Relaxed point defects in Ga3InTe4 (P3m1)

Each is one defect in a periodic cell, named by the atoms that it adds and removes. Nearby atoms may have rearranged, and its site needn't be the most stable one. Unless it was free, the lattice is the bulk crystal's, which may come from another functional.

In in place of one Te atom (Ga21In8Te27, charge -1), relaxed in r2SCAN+rVV10:
56
Lattice="8.2437 7.1392 0 -2.0609 10.7089 0 0 0 17.2416" pbc="T T T"
Te 4.17 4.754 1.719
Te 2.094 8.301 1.725
Te 4.154 11.884 1.716
Te 6.214 15.45 1.712
Te 0.035 4.738 1.768
Te 6.2 8.299 1.791
Te 0.043 11.88 1.761
Ga 0.019 2.358 3.018
Ga 2.106 5.935 2.988
Ga 6.212 5.902 3.005
Ga 0.017 9.48 2.98
Ga 4.115 9.524 2.99
Ga 2.103 13.095 2.979
Ga 6.185 13.085 2.981
Ga 0.03 2.358 5.446
Ga 2.095 5.926 5.422
Ga 6.214 5.911 5.438
Ga 0.029 9.499 5.416
Ga 4.14 9.512 5.42
Ga 2.094 13.08 5.416
Ga 6.208 13.08 5.418
Te 0.036 4.746 6.663
Te 4.158 4.733 6.682
Te 2.105 8.305 6.66
Te 6.211 8.306 6.657
Te 0.056 11.875 6.659
Te 4.167 11.884 6.665
Te 6.237 15.448 6.683
Te 0.03 2.341 9.977
Te 2.058 5.92 10.085
Te 6.184 5.955 10.125
Te -0.025 9.525 10.134
Te 4.044 9.537 10.096
Te 6.142 13.092 10.129
Te 2.056 13.126 10.159
Ga -0.003 4.684 11.289
Ga 2.026 8.28 11.335
Ga 6.202 8.382 11.287
Ga 4.142 4.796 11.399
Ga 4.098 11.89 11.392
Ga 6.192 15.468 11.393
Ga 0.009 11.919 11.494
In -0.243 4.204 13.853
In 1.918 8.183 13.939
In 6.329 8.88 13.861
In 4.181 4.947 14.025
In 4.018 11.87 14.01
In 6.201 15.508 14.007
In 1.795 1.578 14.144
Te 6.322 6.362 15.34
Te 1.793 5.687 15.351
Te 3.977 9.407 15.404
Te 0.028 9.644 15.396
Te 6.174 13.047 15.384
Te 2.135 13.261 15.488
In -0.088 2.267 16.359

In in place of one Te atom (Ga21In8Te27, charge -3), loosely relaxed in r2SCAN+rVV10:
56
Lattice="8.2437 7.1392 0 -2.0609 10.7089 0 0 0 17.2416" pbc="T T T"
Te 0.036 4.729 1.653
Te 4.179 4.755 1.726
Te 2.07 8.32 1.707
Te 0.028 11.89 1.728
Te 4.159 11.887 1.727
Te 6.214 15.451 1.71
Te 6.223 8.297 1.754
Ga 0.021 2.39 2.987
Ga 2.079 5.921 2.958
Ga 6.219 5.894 3.001
Ga 0.008 9.493 2.973
Ga 4.117 9.495 2.976
Ga 2.095 13.07 2.982
Ga 6.216 13.062 2.972
Ga 0.028 2.398 5.434
Ga 2.108 5.942 5.417
Ga 6.214 5.943 5.447
Ga 0.019 9.503 5.423
Ga 4.124 9.543 5.425
Ga 2.101 13.107 5.436
Ga 6.177 13.083 5.434
Te 0.035 4.781 6.67
Te 4.181 4.764 6.722
Te 2.094 8.33 6.68
Te 6.212 8.347 6.658
Te 0.042 11.9 6.659
Te 4.14 11.896 6.729
Te 6.222 15.478 6.707
Te 0 2.348 10.013
Te 2.05 5.935 10.082
Te 6.16 5.948 10.118
Te -0.04 9.51 10.108
Te 4.05 9.54 10.087
Te 2.03 13.102 10.105
Te 6.141 13.082 10.136
Ga 2.032 8.305 11.324
Ga 0.004 4.693 11.371
Ga 4.112 4.756 11.367
Ga 6.191 8.373 11.381
Ga 4.074 11.898 11.365
Ga 6.169 15.474 11.375
Ga -0.02 11.91 11.473
In 1.957 8.254 13.925
In -0.063 4.157 13.962
In 4.135 4.825 13.988
In 6.455 8.777 13.998
In 4.064 11.878 13.984
In 6.164 15.501 13.986
In 1.75 1.594 14.114
Te 6.192 6.185 15.337
Te -0.007 9.644 15.348
Te 6.215 13.05 15.337
Te 1.902 5.832 15.362
Te 4.009 9.454 15.4
Te 2.111 13.162 15.485
In -0.057 2.251 16.406

In in place of one Te atom (Ga21In8Te27, charge +2, atomic moments summing to 0.6 μB), relaxed in r2SCAN+rVV10:
56
Lattice="8.2437 7.1392 0 -2.0609 10.7089 0 0 0 17.2416" pbc="T T T"
Te 4.146 11.882 1.649
Te 6.244 15.429 1.649
Te 4.198 4.766 1.651
Te 2.116 8.311 1.651
Te 0.064 4.699 1.784
Te 6.266 8.338 1.805
Te 0.033 11.89 1.817
Ga 6.258 5.875 2.939
Ga 2.163 5.961 2.934
Ga 0.037 9.422 2.942
Ga 4.101 9.548 2.947
Ga 2.149 13.137 2.94
Ga 6.166 13.072 2.926
Ga 0.044 2.37 3.127
Ga 2.107 5.935 5.375
Ga 6.223 5.929 5.38
Ga 0.039 9.501 5.38
Ga 4.149 9.52 5.391
Ga 2.105 13.083 5.382
Ga 6.216 13.075 5.37
Ga 0.041 2.371 5.542
Te 4.173 4.744 6.617
Te 0.051 4.795 6.645
Te 2.112 8.307 6.615
Te 6.194 8.291 6.642
Te 0.094 11.859 6.642
Te 4.178 11.893 6.626
Te 6.238 15.447 6.611
Te -0.05 2.413 9.92
Te 2.006 5.985 10.144
Te 6.16 5.952 10.148
Te -0.067 9.529 10.164
Te 4.031 9.557 10.169
Te 6.083 13.091 10.171
Te 2.014 13.15 10.187
Ga 6.198 8.384 11.232
Ga -0.051 4.713 11.264
Ga -0.112 11.968 11.261
Ga 4.089 4.831 11.411
Ga 2.002 8.342 11.405
Ga 6.151 15.455 11.421
Ga 4.047 11.913 11.459
In -0.117 4.378 13.893
In 6.455 8.552 13.866
In -0.299 12.126 13.907
In 4.106 4.943 14.024
In 1.979 8.322 14.017
In 6.21 15.405 14.035
In 3.957 11.873 14.075
Te 1.819 5.836 15.435
Te 6.272 6.132 15.437
Te 4.213 9.4 15.436
Te -0.061 9.703 15.462
Te 6.182 12.933 15.467
Te 1.866 13.215 15.46
In 0.094 2.266 16.779

Ga in place of one Te atom (Ga22In7Te27, charge +1), relaxed in r2SCAN+rVV10:
56
Lattice="8.2437 7.1392 0 -2.0609 10.7089 0 0 0 17.2416" pbc="T T T"
Te 4.179 4.754 1.692
Te 2.11 8.327 1.693
Te 0.012 11.896 1.708
Te 4.148 11.891 1.699
Te 6.238 15.44 1.692
Te 0.049 4.742 1.813
Te 6.226 8.311 1.827
Ga 0.031 9.507 2.946
Ga 2.07 13.088 2.943
Ga 0.057 2.353 3.049
Ga 6.233 5.866 2.98
Ga 2.156 5.976 2.975
Ga 4.11 9.543 2.984
Ga 6.168 13.092 2.98
Ga 2.103 5.944 5.413
Ga 6.219 5.924 5.416
Ga 0.043 9.509 5.384
Ga 4.135 9.529 5.418
Ga 2.094 13.075 5.385
Ga 6.201 13.085 5.415
Ga 0.047 2.364 5.47
Te 4.168 4.735 6.644
Te 0.045 4.769 6.642
Te 6.206 8.307 6.632
Te 0.074 11.87 6.65
Te 6.246 15.465 6.643
Te 2.101 8.317 6.65
Te 4.158 11.899 6.662
Te -0.017 2.383 9.919
Te 6.189 5.944 10.149
Te 2.037 5.96 10.128
Te -0.025 9.539 10.165
Te 4.093 9.521 10.174
Te 2.024 13.141 10.184
Te 6.135 13.077 10.163
Ga -0.01 4.68 11.282
Ga 6.254 8.362 11.309
Ga -0.089 11.966 11.338
Ga 4.12 4.821 11.413
Ga 2.041 8.323 11.382
Ga 4.072 11.902 11.413
Ga 6.19 15.446 11.393
In 0.004 4.327 13.89
In 6.653 8.519 13.911
In 4.174 4.923 14.024
In 1.961 8.269 13.991
In 3.975 11.858 14.023
In -0.374 12.157 13.976
In 6.272 15.445 14.007
Te 4.268 9.367 15.359
Te 6.224 12.921 15.402
Te 1.9 13.184 15.434
Te 1.888 5.817 15.457
Te 6.327 6.094 15.46
Te -0.003 9.692 15.472
Ga 7.013 10.193 16.695

Ga in place of one Te atom (Ga22In7Te27, charge +3), relaxed in r2SCAN+rVV10:
56
Lattice="8.2437 7.1392 0 -2.0609 10.7089 0 0 0 17.2416" pbc="T T T"
Te 4.196 4.795 1.569
Te 2.106 8.321 1.568
Te 4.118 11.9 1.557
Te 6.239 15.437 1.566
Te 0.054 4.673 1.666
Te 6.299 8.371 1.699
Te -0.02 11.929 1.694
Ga 6.264 5.9 2.843
Ga 2.144 5.965 2.834
Ga 0.025 9.45 2.838
Ga 4.099 9.565 2.838
Ga 6.154 13.069 2.818
Ga 2.119 13.16 2.835
Ga 0.039 2.392 3.074
Ga 2.069 5.954 5.281
Ga 6.21 5.969 5.289
Ga 0.022 9.542 5.282
Ga 4.151 9.531 5.288
Ga 2.075 13.094 5.284
Ga 6.215 13.086 5.267
Ga 0.029 2.397 5.495
Te 4.155 4.766 6.493
Te 2.096 8.334 6.498
Te 4.166 11.911 6.507
Te 6.225 15.465 6.494
Te 0.032 4.824 6.581
Te 6.177 8.312 6.575
Te 0.084 11.876 6.576
Te -0.026 2.383 10.023
Te 2.02 5.962 10.247
Te 6.18 5.936 10.257
Te -0.038 9.521 10.283
Te 4.066 9.525 10.276
Te 2.014 13.109 10.292
Te 6.091 13.073 10.255
Ga -0.043 4.686 11.329
Ga 6.232 8.363 11.336
Ga -0.105 11.946 11.397
Ga 4.107 4.793 11.495
Ga 2.032 8.319 11.504
Ga 4.062 11.887 11.546
Ga 6.175 15.431 11.512
In -0.097 4.436 13.978
In 6.488 8.507 13.994
In 4.119 4.899 14.105
In 2.006 8.315 14.11
In -0.376 12.139 14.068
In 6.234 15.383 14.121
In 3.962 11.852 14.156
Te 1.852 5.83 15.51
Te 6.279 6.079 15.509
Te 4.242 9.389 15.519
Te -0.044 9.682 15.534
Te 6.183 12.916 15.545
Te 1.864 13.181 15.529
Ga 0.062 2.287 16.895

Ga in place of one Te atom (Ga22In7Te27, charge -3), loosely relaxed in r2SCAN+rVV10:
56
Lattice="8.2437 7.1392 0 -2.0609 10.7089 0 0 0 17.2416" pbc="T T T"
Ga 0.042 11.903 1.244
Te 0.037 4.797 1.808
Te 4.169 4.764 1.78
Te 2.099 8.313 1.798
Te 6.232 8.346 1.803
Te 4.197 11.883 1.799
Te 6.183 15.431 1.798
Ga -0.011 9.899 2.732
Ga 1.787 12.887 2.736
Ga 0.361 2.206 2.757
Ga 2.107 5.951 2.984
Ga 6.196 5.959 2.982
Ga 4.144 9.511 2.982
Ga 6.21 13.083 3.034
Ga 0.053 2.369 5.242
Ga 0.007 9.557 5.22
Ga 2.055 13.067 5.237
Ga 6.2 5.95 5.421
Ga 2.094 5.953 5.421
Ga 4.148 9.514 5.42
Ga 6.211 13.083 5.463
Te 4.16 4.735 6.648
Te 2.07 8.346 6.631
Te 6.241 8.337 6.639
Te 0.036 11.892 6.633
Te 6.234 15.488 6.647
Te 0.058 4.736 6.658
Te 4.144 11.891 6.658
Te -0.017 2.378 10.156
Te 2.007 5.958 10.163
Te 6.155 5.964 10.172
Te -0.018 9.564 10.162
Te 4.11 9.561 10.181
Te 2.009 13.085 10.175
Te 6.112 13.108 10.186
Ga -0.043 4.755 11.427
Ga 4.093 4.765 11.42
Ga 6.183 8.346 11.425
Ga 2.047 8.354 11.415
Ga 6.193 15.496 11.432
Ga -0.024 11.92 11.48
Ga 4.079 11.926 11.471
In 4.11 4.689 14.036
In 1.987 8.339 14.033
In 6.191 8.37 14.04
In -0.071 4.683 14.051
In -0.025 11.907 14.127
In 4.038 11.958 14.094
In 6.236 15.485 14.056
Te 2.016 5.932 15.479
Te 6.157 5.948 15.484
Te 4.083 9.513 15.506
Te -0.013 9.525 15.649
Te 6.149 13.101 15.551
Te -0.039 2.365 15.656
Te 1.994 13.099 15.694

Ga in place of one Te atom (Ga22In7Te27, charge +2, atomic moments summing to 0.6 μB), loosely relaxed in r2SCAN+rVV10:
56
Lattice="8.2437 7.1392 0 -2.0609 10.7089 0 0 0 17.2416" pbc="T T T"
Te 4.189 4.787 1.588
Te 2.104 8.324 1.595
Te 4.127 11.903 1.587
Te 6.233 15.439 1.59
Te 0.05 4.702 1.711
Te 6.271 8.363 1.724
Te 0.003 11.92 1.729
Ga 6.248 5.9 2.872
Ga 2.147 5.969 2.87
Ga 0.022 9.453 2.871
Ga 4.1 9.564 2.873
Ga 6.154 13.081 2.863
Ga 2.124 13.154 2.872
Ga 0.032 2.388 3.078
Ga 2.084 5.949 5.311
Ga 6.21 5.952 5.314
Ga 0.03 9.521 5.31
Ga 4.146 9.53 5.318
Ga 2.089 13.096 5.315
Ga 6.214 13.086 5.306
Ga 0.03 2.389 5.493
Te 4.16 4.761 6.548
Te 2.103 8.325 6.545
Te 6.227 15.465 6.54
Te 0.041 4.81 6.603
Te 6.184 8.306 6.594
Te 0.083 11.872 6.589
Te 4.168 11.906 6.553
Te -0.034 2.391 9.977
Te 6.175 5.934 10.218
Te 2.017 5.966 10.208
Te -0.05 9.523 10.24
Te 4.058 9.531 10.237
Te 6.095 13.073 10.23
Te 2.014 13.127 10.254
Ga -0.04 4.687 11.327
Ga 6.227 8.365 11.317
Ga -0.106 11.954 11.37
Ga 4.102 4.808 11.472
Ga 2.02 8.326 11.466
Ga 4.056 11.895 11.513
Ga 6.169 15.436 11.485
In 1.654 1.448 14.014
In -0.081 4.351 13.958
In 6.522 8.522 13.951
In 4.125 4.918 14.083
In 1.998 8.313 14.077
In 3.958 11.852 14.125
In 6.238 15.373 14.099
Te 1.84 5.823 15.483
Te 6.292 6.093 15.488
Te 4.248 9.38 15.476
Te -0.045 9.7 15.502
Te 6.199 12.896 15.507
Te 1.854 13.183 15.491
Ga 0.07 2.322 16.897

Te in place of one In atom (Ga21In6Te29, charge +1), loosely relaxed in r2SCAN+rVV10:
56
Lattice="8.2437 7.1392 0 -2.0609 10.7089 0 0 0 17.2416" pbc="T T T"
Te 0.017 4.734 1.719
Te 4.154 4.736 1.734
Te 2.095 8.328 1.725
Te 6.236 8.338 1.744
Te 0.028 11.901 1.733
Te 4.124 11.892 1.744
Te 6.213 15.457 1.747
Ga 2.068 5.943 2.946
Ga 0.032 2.381 2.995
Ga 6.201 5.946 2.971
Ga 0.023 9.522 2.965
Ga 4.138 9.509 2.976
Ga 2.061 13.08 2.995
Ga 6.191 13.073 2.969
Ga 0.02 2.379 5.427
Ga 2.068 5.941 5.385
Ga 6.195 5.939 5.407
Ga 0.02 9.508 5.401
Ga 4.139 9.509 5.412
Ga 2.075 13.077 5.427
Ga 6.198 13.073 5.405
Te 4.138 4.755 6.644
Te 2.089 8.309 6.643
Te 6.215 15.454 6.636
Te 0.031 4.759 6.655
Te 6.214 8.314 6.65
Te 0.028 11.878 6.666
Te 4.155 11.884 6.656
Te 6.179 5.915 10.093
Te 4.066 9.468 10.101
Te 6.152 13.116 10.128
Te -0.114 2.456 10.151
Te -0.032 9.363 10.193
Te 2.094 13.143 10.189
Te 2.038 5.941 10.253
Ga -0.046 11.805 10.969
Ga 6.122 8.262 11.339
Ga 4.175 11.823 11.336
Ga -0.058 4.841 11.502
Ga 4.155 4.84 11.495
Ga 2.112 8.308 11.542
Ga 6.083 15.432 11.512
Te 2.007 2.365 13.359
In 6.099 8.213 13.944
In 4.21 11.819 13.926
In 4.209 4.926 14.12
In -0.161 4.974 14.128
In 6.249 15.604 14.127
In 2.008 8.433 14.161
Te 0.017 2.353 15.314
Te 1.972 12.994 15.267
Te 0.002 9.706 15.52
Te 2.028 5.973 15.575
Te 4.218 9.54 15.551
Te 5.983 13.197 15.613
Te 6.213 6.014 15.685

Te in place of one In atom (Ga21In6Te29, charge -1), loosely relaxed in r2SCAN+rVV10:
56
Lattice="8.2437 7.1392 0 -2.0609 10.7089 0 0 0 17.2416" pbc="T T T"
Te 4.145 4.736 1.728
Te 0.017 4.779 1.741
Te 2.095 8.318 1.711
Te 6.193 8.3 1.735
Te 4.141 11.892 1.734
Te 6.191 15.457 1.732
Te 0.036 11.897 1.768
Ga -0.006 2.385 2.957
Ga 6.189 5.933 2.983
Ga 2.074 5.951 2.964
Ga 0.013 9.496 2.962
Ga 4.131 9.5 2.97
Ga 2.085 13.084 3
Ga 6.183 13.092 2.984
Ga 0.012 2.394 5.39
Ga 2.083 5.964 5.391
Ga 6.206 5.952 5.409
Ga 0.025 9.496 5.399
Ga 4.15 9.506 5.4
Ga 2.104 13.096 5.429
Ga 6.211 13.09 5.416
Te 4.149 4.782 6.647
Te 0.031 11.891 6.621
Te 0.048 4.764 6.651
Te 2.105 8.324 6.659
Te 6.226 8.329 6.652
Te 4.179 11.874 6.655
Te 6.212 15.468 6.66
Te 2.319 13.245 9.859
Te -0.041 2.466 10.046
Te 0.088 9.469 10.004
Te 6.252 6.056 10.242
Te 6.267 13.172 10.218
Te 2.038 5.951 10.295
Te 4.184 9.483 10.252
Ga 0.247 11.979 10.839
Ga 4.178 11.941 11.317
Ga 4.195 4.756 11.393
Ga 2.068 8.375 11.503
Ga 6.289 15.58 11.464
Ga -0.003 4.719 11.572
Ga 6.328 8.392 11.558
Te 1.689 1.803 13.258
In 4.004 11.901 13.902
In 4.056 4.691 13.99
In 1.867 8.464 14.12
In 6.3 15.672 14.087
In -0.153 4.637 14.217
In 6.29 8.414 14.207
Te 1.628 12.844 15.169
Te 2.009 5.966 15.439
Te 5.939 13.208 15.434
Te 6.087 5.913 15.485
Te 4.059 9.58 15.464
Te -0.054 9.528 15.792
Te -0.216 2.488 15.995

Te in place of one In atom (Ga21In6Te29, charge -3), loosely relaxed in r2SCAN+rVV10:
56
Lattice="8.2437 7.1392 0 -2.0609 10.7089 0 0 0 17.2416" pbc="T T T"
Te 0.015 4.794 1.712
Te 4.126 4.788 1.719
Te 2.082 8.335 1.68
Te 6.167 8.301 1.713
Te 4.154 11.865 1.706
Te 6.165 15.465 1.677
Te 0.008 11.897 1.762
Ga -0.036 2.401 2.932
Ga -0.012 9.484 2.93
Ga 2.089 13.097 2.935
Ga 6.173 13.101 2.941
Ga 6.182 5.941 2.97
Ga 2.066 5.981 2.957
Ga 4.118 9.498 2.972
Ga -0.038 2.409 5.369
Ga 6.181 5.947 5.394
Ga 2.054 5.994 5.379
Ga -0.006 9.483 5.372
Ga 4.11 9.515 5.399
Ga 2.087 13.108 5.371
Ga 6.166 13.103 5.374
Te 0.003 4.794 6.622
Te 4.116 4.78 6.629
Te 6.181 8.321 6.646
Te 0.004 11.9 6.562
Te 4.142 11.894 6.646
Te 2.068 8.338 6.678
Te 6.184 15.462 6.659
Te -0.169 2.52 9.822
Te 2.218 13.219 9.836
Te 0.016 9.524 9.979
Te 2.02 5.997 10.287
Te 6.208 6.035 10.304
Te 6.135 13.181 10.349
Te 4.103 9.583 10.362
Ga 0.003 12.082 10.809
Ga 4.134 4.69 11.417
Ga -0.034 4.669 11.456
Ga 1.962 8.426 11.515
Ga 6.329 8.458 11.477
Ga 3.978 12.037 11.535
Ga 6.302 15.627 11.53
Te -0.081 12.417 13.253
In 3.935 4.296 14.004
In 0.116 4.32 14.063
In 1.861 8.449 14.132
In 6.514 8.397 14.097
In 3.92 12.038 14.187
In 6.396 15.631 14.158
Te 6.075 5.894 15.234
Te 4.155 9.486 15.33
Te 6.286 13.075 15.287
Te 2.051 5.905 15.359
Te 0.028 9.597 15.834
Te -0.185 2.412 16.08
Te 2.259 13.19 16.066

Te in place of one In atom (Ga21In6Te29, charge -2, atomic moments summing to 0.6 μB), relaxed in r2SCAN+rVV10:
56
Lattice="8.2437 7.1392 0 -2.0609 10.7089 0 0 0 17.2416" pbc="T T T"
Te 0.018 4.788 1.707
Te 4.142 4.761 1.703
Te 2.094 8.328 1.679
Te 6.19 8.307 1.705
Te 4.143 11.892 1.692
Te 6.183 15.466 1.688
Te 0.025 11.899 1.772
Ga -0.02 2.401 2.937
Ga 2.073 5.966 2.938
Ga 0.005 9.486 2.935
Ga 4.13 9.507 2.941
Ga 6.175 13.099 2.939
Ga 6.189 5.941 2.955
Ga 2.094 13.097 2.96
Ga -0.01 2.403 5.371
Ga 6.198 5.949 5.38
Ga 2.082 5.974 5.365
Ga 0.01 9.488 5.372
Ga 4.136 9.525 5.371
Ga 2.107 13.105 5.392
Ga 6.187 13.1 5.373
Te 0.031 4.788 6.615
Te 4.142 4.782 6.631
Te 2.099 8.331 6.64
Te 6.2 8.326 6.627
Te 0.024 11.895 6.576
Te 4.169 11.887 6.645
Te 6.198 15.465 6.646
Te -0.121 2.488 9.918
Te 2.232 13.212 9.867
Te 0.03 9.471 9.974
Te 2.029 5.96 10.328
Te 6.212 6.015 10.297
Te 4.123 9.53 10.324
Te 6.175 13.157 10.313
Ga 0.072 12.004 10.86
Ga 4.153 4.682 11.441
Ga -0.022 4.662 11.517
Ga 1.985 8.404 11.51
Ga 6.321 8.416 11.504
Ga 4.043 11.982 11.453
Ga 6.294 15.587 11.501
Te 1.842 1.676 13.322
In 4.053 4.571 14.046
In -0.018 4.495 14.143
In 6.414 8.428 14.137
In 1.865 8.499 14.125
In 3.939 12.001 14.072
In 6.366 15.662 14.125
Te 6.127 5.942 15.406
Te 2.026 5.97 15.386
Te 4.13 9.537 15.395
Te 6.127 13.148 15.374
Te 1.909 13.023 15.684
Te -0.008 9.517 15.865
Te -0.17 2.451 16.026

Te in place of one Ga atom (Ga20In7Te29, charge +1), relaxed in r2SCAN+rVV10:
56
Lattice="8.2437 7.1392 0 -2.0609 10.7089 0 0 0 17.2416" pbc="T T T"
Te 0.03 4.749 1.749
Te 0.035 11.9 1.729
Te 4.143 11.903 1.749
Te 4.151 4.746 1.754
Te 2.089 8.328 1.755
Te 6.225 8.336 1.754
Te 6.227 15.463 1.756
Ga 0.034 2.375 2.992
Ga 2.076 5.947 2.984
Ga 6.203 5.949 2.975
Ga 0.022 9.536 2.989
Ga 4.142 9.524 2.981
Ga 2.068 13.08 2.997
Ga 6.2 13.082 2.985
Ga 0.022 2.381 5.428
Ga 2.076 5.949 5.416
Ga 6.196 5.953 5.405
Ga 0.021 9.523 5.425
Ga 4.144 9.517 5.414
Ga 2.076 13.079 5.433
Ga 6.202 13.088 5.418
Te 6.205 15.472 6.646
Te 0.032 4.759 6.661
Te 4.154 4.756 6.652
Te 2.097 8.326 6.654
Te 6.215 8.323 6.654
Te 0.028 11.892 6.696
Te 4.161 11.889 6.659
Te 2.099 5.857 10.126
Te 6.182 6.05 10.089
Te -0.074 9.02 10.115
Te 3.966 9.488 10.115
Te 2.461 13.213 10.134
Te 6.195 13.187 10.11
Te -0.501 2.648 10.157
Te -0.041 11.93 10.893
Ga 4.215 4.861 11.416
Ga 4.286 11.796 11.438
Ga -0.028 4.938 11.457
Ga 2.076 8.187 11.469
Ga 5.965 8.316 11.467
Ga 6.003 15.465 11.484
In -0.018 11.896 13.84
In 4.143 4.846 14.022
In -0.026 4.882 14.048
In 4.228 11.832 14.035
In 2.098 8.27 14.069
In 6.063 8.272 14.064
In 6.059 15.434 14.082
Te -0.007 2.373 15.312
Te 2.039 13.061 15.299
Te -0.043 9.564 15.359
Te 2.058 5.92 15.59
Te 6.144 5.958 15.641
Te 4.081 9.522 15.608
Te 6.156 13.094 15.623

Te in place of one Ga atom (Ga20In7Te29, charge -1), relaxed in r2SCAN+rVV10:
56
Lattice="8.2437 7.1392 0 -2.0609 10.7089 0 0 0 17.2416" pbc="T T T"
Te 0.066 4.762 1.747
Te 4.172 4.773 1.746
Te 2.124 8.317 1.735
Te 6.241 8.318 1.743
Te 4.192 11.869 1.744
Te 6.23 15.447 1.735
Te 0.052 11.885 1.766
Ga 0.034 2.385 2.991
Ga 6.228 5.94 2.981
Ga 2.109 5.958 2.993
Ga 0.039 9.49 2.988
Ga 4.168 9.5 2.992
Ga 2.119 13.089 2.973
Ga 6.225 13.076 2.987
Ga 0.03 2.376 5.424
Ga 6.211 5.914 5.403
Ga 2.108 5.951 5.417
Ga 0.032 9.496 5.426
Ga 4.143 9.5 5.421
Ga 2.096 13.059 5.404
Ga 6.201 13.082 5.418
Te 0.054 4.774 6.632
Te 6.216 8.288 6.626
Te 4.167 4.722 6.655
Te 2.111 8.312 6.677
Te 0.046 11.884 6.654
Te 4.164 11.878 6.672
Te 6.213 15.452 6.658
Te 7.726 9.795 9.614
Te -0.094 9.427 9.947
Te 6.13 6.04 10.112
Te 2.024 5.909 10.188
Te 3.912 9.538 10.215
Te 5.936 13.209 10.208
Te 1.928 13.05 10.342
Ga -0.153 4.69 11.214
Ga 6.167 8.47 11.217
Ga 1.814 8.349 11.319
Ga 6.186 15.616 11.317
Ga 4.152 4.809 11.392
Ga 4.055 11.864 11.504
Te 1.854 2.019 12.098
In -0.005 4.707 13.835
In 6.284 8.402 13.846
In 2.023 8.323 13.912
In 6.218 15.578 13.923
In 4.179 4.746 13.995
In 4.129 11.913 14.099
In 0.217 12.011 14.713
Te 2.026 5.907 15.375
Te 6.226 6.071 15.42
Te 4.131 9.45 15.411
Te 6.259 13.16 15.403
Te -0.098 2.478 15.615
Te 0.039 9.428 15.617
Te 2.36 13.292 15.823

Te in place of one Ga atom (Ga20In7Te29, charge -3), loosely relaxed in r2SCAN+rVV10:
56
Lattice="8.2437 7.1392 0 -2.0609 10.7089 0 0 0 17.2416" pbc="T T T"
Te 0.01 4.826 1.808
Te 4.119 4.79 1.772
Te 6.175 8.33 1.78
Te 2.094 8.353 1.765
Te 4.155 11.899 1.77
Te 6.169 15.486 1.769
Te 0.022 11.916 1.858
Ga -0.036 2.426 3.029
Ga 2.071 6 3.043
Ga 6.162 5.964 3.032
Ga -0.003 9.496 3.036
Ga 4.128 9.534 3.041
Ga 2.106 13.122 3.039
Ga 6.164 13.125 3.043
Ga -0.027 2.431 5.46
Ga 2.069 6 5.458
Ga 6.157 5.965 5.45
Ga -0.009 9.517 5.471
Ga 4.12 9.541 5.463
Ga 2.083 13.121 5.471
Ga 6.159 13.127 5.469
Te 0.011 4.822 6.686
Te 4.117 4.793 6.71
Te 6.185 8.333 6.689
Te 2.079 8.358 6.721
Te 0.003 11.926 6.652
Te 4.14 11.909 6.721
Te 6.162 15.501 6.71
Te -0.272 2.552 9.68
Te -0.035 9.485 9.828
Te 2.076 13.17 9.843
Te 2.045 5.945 10.19
Te 6.158 6.058 10.181
Te 3.944 9.581 10.154
Te 6.063 13.202 10.151
Ga 4.141 4.615 11.241
Ga -0.136 4.695 11.16
Ga 6.18 8.543 11.181
Ga 1.829 8.409 11.263
Ga 3.918 12.031 11.275
Ga 6.303 15.641 11.252
Te 1.518 1.534 12.547
In 0.163 4.307 13.738
In 6.773 8.446 13.726
In 4.22 4.628 13.845
In 2.011 8.358 13.866
In 4.072 11.902 13.895
In 6.405 15.514 13.862
In 0.045 11.972 15.135
Te 2.068 5.843 15.201
Te 6.303 6.041 15.174
Te 4.22 9.422 15.188
Te 6.294 13.032 15.182
Te 0.091 9.275 15.78
Te 2.406 13.259 15.788
Te -0.214 2.54 16.039

Te in place of one Ga atom (Ga20In7Te29, charge -2, atomic moments summing to 0.6 μB), loosely relaxed in r2SCAN+rVV10:
56
Lattice="8.2437 7.1392 0 -2.0609 10.7089 0 0 0 17.2416" pbc="T T T"
Te 4.148 4.776 1.744
Te 2.113 8.344 1.748
Te 6.192 15.469 1.743
Te 0.026 4.803 1.786
Te 6.199 8.33 1.768
Te 0.041 11.916 1.816
Te 4.166 11.902 1.758
Ga -0.005 2.411 3.011
Ga 2.094 5.983 3.003
Ga 6.191 5.95 3
Ga 0.013 9.502 2.994
Ga 4.14 9.534 3.018
Ga 2.113 13.118 3.024
Ga 6.184 13.112 3.022
Ga -0.005 2.412 5.444
Ga 2.095 5.996 5.422
Ga 6.186 5.956 5.423
Ga 0.008 9.526 5.428
Ga 4.125 9.545 5.445
Ga 2.1 13.111 5.461
Ga 6.18 13.124 5.452
Te 0.039 4.816 6.649
Te 4.141 4.793 6.683
Te 6.187 8.321 6.656
Te 2.079 8.355 6.695
Te 0.024 11.915 6.651
Te 4.164 11.902 6.714
Te 6.201 15.501 6.692
Te -0.379 2.618 9.644
Te 2.14 13.236 9.847
Te -0.048 9.675 10.112
Te 2.027 5.997 10.185
Te 6.151 6.097 10.212
Te 3.934 9.602 10.164
Te 6.125 13.225 10.175
Ga -0.078 4.686 11.191
Ga 6.177 8.567 11.232
Ga 4.133 4.678 11.261
Ga 3.956 12.054 11.272
Ga 6.225 15.618 11.339
Ga 1.889 8.424 11.358
Te 1.411 1.373 12.325
In 0.088 4.458 13.811
In 6.513 8.43 13.822
In 4.196 4.643 13.868
In 4.072 11.897 13.888
In 6.33 15.506 13.937
In 2.039 8.309 13.952
In 0.091 11.843 14.898
Te 2.078 5.835 15.297
Te 6.242 6.013 15.281
Te 4.184 9.472 15.309
Te 6.255 13.016 15.255
Te 2.339 13.207 15.729
Te 0.064 9.239 15.788
Te -0.118 2.468 15.876
